Relaxed structures: Fm-3m BaSe(100) on R-3m RbSmO2(10-14)

5 cells of BaSe(100) on 4 of RbSmO2(10-14), with [031] along [4-40-1]; the film is strained by +4.2% and −3.3% in the plane and +0.1% along its normal. The learned potential PET-MAD placed the film on the substrate, for up to three pairs of terminations. DFT then relaxed up to 6 Å on each side of the interface, with the rest of the substrate held and the rest of the film rigid, and the same atoms of each slab alone.

The interface (30 Ba, 56 O, 28 Rb, 30 Se and 28 Sm atoms), relaxed in r2SCAN+rVV10:
172
Lattice="7.1441 7.7012 0 -7.1441 7.7012 0 0 0 50.4" pbc="T T F"
Rb -3.563 5.52 7.464
Rb 0.009 5.52 7.464
Rb 3.581 5.52 7.464
Rb 0.009 13.221 7.464
O -5.361 7.98 7.716
O -1.789 7.98 7.716
O 1.783 7.98 7.716
O 5.355 7.98 7.716
Sm -0.003 1.642 7.956
Sm -3.575 9.343 7.956
Sm -0.003 9.343 7.956
Sm 3.569 9.343 7.956
O -1.786 3.217 8.061
O 1.786 3.217 8.061
O -1.786 10.918 8.061
O 1.786 10.918 8.061
O 0 1.85 10.112
O -3.572 9.552 10.112
O 0 9.552 10.112
O 3.572 9.552 10.112
Sm -1.788 3.369 10.32
Sm 1.784 3.369 10.32
Rb -5.354 7.115 10.334
Rb -1.782 7.115 10.334
Rb 1.79 7.115 10.334
Rb 5.362 7.115 10.334
Sm -1.788 11.07 10.32
Sm 1.784 11.07 10.32
O -3.573 4.831 10.604
O -0.001 4.831 10.604
O 3.571 4.831 10.604
O -0.001 12.532 10.604
O -1.786 3.377 12.635
O 1.786 3.377 12.635
O -1.786 11.078 12.635
O 1.786 11.078 12.635
Rb 0 1.074 12.874
Sm -3.572 4.924 12.874
Sm 0 4.924 12.874
Sm 3.572 4.925 12.874
Rb -3.572 8.775 12.874
Rb 0 8.775 12.874
Rb 3.572 8.775 12.874
Sm 0 12.626 12.874
O -5.358 6.472 13.114
O -1.786 6.472 13.114
O 1.786 6.472 13.114
O 5.358 6.472 13.114
O -3.572 5.033 15.247
O 0 5.033 15.247
O 3.572 5.034 15.247
O 0 12.735 15.247
Rb -1.786 2.731 15.487
Rb 1.786 2.731 15.487
Sm -5.358 6.581 15.487
Sm -1.786 6.581 15.487
Sm 1.786 6.581 15.487
Sm 5.358 6.581 15.487
Rb -1.786 10.432 15.487
Rb 1.786 10.432 15.487
O 0 0.428 15.726
O -3.572 8.129 15.726
O 0 8.129 15.726
O 3.572 8.129 15.726
O -5.358 6.69 17.86
O -1.786 6.69 17.86
O 1.786 6.69 17.86
O 5.358 6.69 17.86
Sm 0 0.537 18.099
Rb -3.572 4.387 18.099
Rb 0 4.387 18.099
Rb 3.572 4.388 18.099
Sm -3.572 8.238 18.099
Sm 0 8.238 18.099
Sm 3.572 8.238 18.099
Rb 0 12.089 18.099
O -1.786 2.085 18.339
O 1.786 2.085 18.339
O -1.786 9.786 18.339
O 1.786 9.786 18.339
O -0.038 0.635 20.465
O -3.556 8.332 20.461
O 0.028 8.323 20.477
O 3.558 8.334 20.484
Rb -5.326 6.08 20.606
Rb 5.314 6.058 20.607
Sm 1.748 2.134 20.735
Sm -1.774 9.828 20.681
Sm 1.815 9.862 20.724
Sm -1.802 2.168 20.79
Rb -1.763 6.047 20.836
Rb 1.782 6.032 20.81
O 0.014 11.445 20.835
O -3.606 11.381 20.966
O 3.595 11.455 21.017
O -0.012 3.726 21.117
O 1.759 2.166 23.011
O -1.655 9.998 22.979
O 1.758 10.103 23.05
Sm 0.001 11.726 23.021
O -1.886 2.274 23.124
Sm -3.498 11.404 23.203
O -1.884 12.984 23.175
O 1.774 13.151 23.207
Sm -3.65 3.947 23.309
Sm 0.009 3.701 23.449
Rb -3.592 7.747 23.442
Rb 7 7.667 23.438
Rb 0.053 7.876 23.514
Rb 3.533 7.56 23.57
O -1.707 5.312 23.826
O 1.897 5.031 23.967
Ba -1.546 6.006 26.324
Ba 2.601 4.843 26.475
Se -3.026 9.324 26.488
Se -0.082 2.986 26.569
Se 5.611 6.291 26.629
Se 2.743 12.233 26.579
Se 1.28 7.859 26.664
Ba 4.19 9.292 26.746
Ba -0.19 10.804 26.724
Ba -5.776 7.667 26.766
Se -1.574 6.167 29.834
Ba -2.991 9.262 29.836
Ba -0.122 3.135 29.879
Se 2.712 4.647 29.88
Ba 5.55 6.182 29.896
Se -5.843 7.708 29.907
Ba 1.268 7.696 29.893
Se 4.156 9.269 29.92
Se -0.143 10.815 29.892
Ba 2.749 12.333 29.893
Se -0.137 3.101 33.185
Ba 2.72 4.641 33.185
Ba -1.566 6.181 33.185
Se 5.578 6.181 33.185
Ba -5.852 7.721 33.185
Se 1.292 7.721 33.185
Se -2.995 9.262 33.185
Ba 4.149 9.262 33.185
Ba -0.137 10.802 33.185
Se 2.72 12.342 33.185
Ba -0.137 3.101 36.492
Se 2.72 4.641 36.492
Se -1.566 6.181 36.492
Ba 5.578 6.181 36.492
Se -5.852 7.721 36.492
Ba 1.292 7.721 36.492
Ba -2.995 9.262 36.492
Se 4.149 9.262 36.492
Se -0.137 10.802 36.492
Ba 2.72 12.342 36.492
Se -0.133 3.105 39.801
Ba 2.723 4.644 39.806
Ba -1.563 6.185 39.806
Se 5.583 6.186 39.801
Ba -5.849 7.725 39.806
Se 1.296 7.726 39.801
Se -2.99 9.266 39.801
Ba 4.152 9.265 39.806
Ba -0.134 10.805 39.806
Se 2.725 12.346 39.801
Ba -0.131 3.102 43.028
Ba 5.584 6.182 43.028
Ba 1.298 7.722 43.028
Ba -2.988 9.263 43.028
Ba 2.727 12.343 43.028
Se 2.728 4.643 43.053
Se -1.558 6.183 43.053
Se -5.845 7.723 43.053
Se 4.157 9.264 43.053
Se -0.129 10.804 43.053

The strained slab of Fm-3m BaSe(100) alone (30 Ba and 30 Se atoms), relaxed in r2SCAN+rVV10:
60
Lattice="7.1441 7.7012 0 -7.1441 7.7012 0 0 0 30.24" pbc="T T F"
Se -0.161 3.065 6.903
Ba 2.698 4.604 6.932
Ba -1.585 6.134 6.932
Se 5.557 6.143 6.903
Ba -5.873 7.678 6.928
Se 1.272 7.68 6.904
Se -3.016 9.222 6.903
Ba 4.127 9.221 6.927
Ba -0.16 10.759 6.928
Se 2.698 12.303 6.903
Ba -0.165 3.062 10.153
Se 2.694 4.606 10.16
Se -1.592 6.141 10.16
Ba 5.554 6.142 10.153
Se -5.878 7.683 10.158
Ba 1.267 7.68 10.154
Ba -3.022 9.221 10.154
Se 4.124 9.224 10.158
Se -0.163 10.764 10.159
Ba 2.692 12.3 10.153
Se -0.165 3.059 13.47
Ba 2.692 4.599 13.47
Ba -1.594 6.14 13.47
Se 5.55 6.14 13.47
Ba -5.881 7.68 13.47
Se 1.263 7.68 13.47
Se -3.023 9.22 13.47
Ba 4.121 9.22 13.47
Ba -0.165 10.76 13.47
Se 2.692 12.3 13.47
Ba -0.165 3.059 16.777
Se 2.692 4.599 16.777
Se -1.594 6.14 16.777
Ba 5.55 6.14 16.777
Se -5.881 7.68 16.777
Ba 1.263 7.68 16.777
Ba -3.023 9.22 16.777
Se 4.121 9.22 16.777
Se -0.165 10.76 16.777
Ba 2.692 12.3 16.777
Se -0.161 3.063 20.085
Ba 2.695 4.603 20.091
Ba -1.591 6.143 20.091
Se 5.554 6.144 20.085
Ba -5.878 7.683 20.091
Se 1.268 7.684 20.085
Se -3.018 9.224 20.085
Ba 4.124 9.223 20.091
Ba -0.162 10.764 20.091
Se 2.697 12.305 20.085
Ba -0.159 3.06 23.313
Se 2.7 4.601 23.337
Se -1.586 6.142 23.337
Ba 5.556 6.141 23.313
Se -5.873 7.682 23.337
Ba 1.27 7.681 23.313
Ba -3.017 9.221 23.313
Se 4.129 9.222 23.337
Se -0.157 10.762 23.337
Ba 2.699 12.302 23.313
